Relaxed crystal structures

HgP2 (P63/mmc), relaxed in optB86b-vdW:
{"group": "P6_3/mmc", "cell": {"a": 3.282, "c": 14.575}, "sites": [["Hg", "2b", 0, 0, 0.25], ["P", "4f", "1/3", "2/3", 0.0427]]}

ZrCl2 (P63/mmc), relaxed in optB86b-vdW:
{"group": "P6_3/mmc", "cell": {"a": 3.382, "c": 12.924}, "sites": [["Zr", "2b", 0, 0, 0.25], ["Cl", "4f", "1/3", "2/3", 0.1172]]}

TiCl2 (P63/mmc), relaxed in optB86b-vdW:
{"group": "P6_3/mmc", "cell": {"a": 3.245, "c": 12.503}, "sites": [["Ti", "2b", 0, 0, 0.25], ["Cl", "4f", "1/3", "2/3", 0.1235]]}

TiF2 (P63/mmc), relaxed in optB86b-vdW:
{"group": "P6_3/mmc", "cell": {"a": 2.828, "c": 10.073}, "sites": [["Ti", "2b", 0, 0, 0.25], ["F", "4f", "1/3", "2/3", 0.122]]}

HgAs2 (P63/mmc), relaxed in optB86b-vdW:
{"group": "P6_3/mmc", "cell": {"a": 3.603, "c": 14.023}, "sites": [["Hg", "2b", 0, 0, 0.25], ["As", "4f", "1/3", "2/3", 0.0495]]}

WSe2 (P63/mmc), relaxed in optB86b-vdW:
{"group": "P6_3/mmc", "cell": {"a": 3.304, "c": 13.325}, "sites": [["W", "2b", 0, 0, 0.25], ["Se", "4f", "1/3", "2/3", 0.1237]]}

ThCl2 (P63/mmc), relaxed in optB86b-vdW:
{"group": "P6_3/mmc", "cell": {"a": 3.691, "c": 13.688}, "sites": [["Th", "2b", 0, 0, 0.25], ["Cl", "4f", "1/3", "2/3", 0.1066]]}

HgI2 (P63/mmc), relaxed in optB86b-vdW:
{"group": "P6_3/mmc", "cell": {"a": 4.18, "c": 14.194}, "sites": [["Hg", "2b", 0, 0, 0.25], ["I", "4f", "1/3", "2/3", 0.1148]]}

Tl2S (P63/mmc), relaxed in optB86b-vdW:
{"group": "P6_3/mmc", "cell": {"a": 4.031, "c": 13.038}, "sites": [["S", "2b", 0, 0, 0.25], ["Tl", "4f", "1/3", "2/3", 0.1139]]}

Cs2Pt (P63/mmc), relaxed in optB86b-vdW:
{"group": "P6_3/mmc", "cell": {"a": 4.792, "c": 13.389}, "sites": [["Pt", "2b", 0, 0, 0.25], ["Cs", "4f", "1/3", "2/3", 0.1148]]}
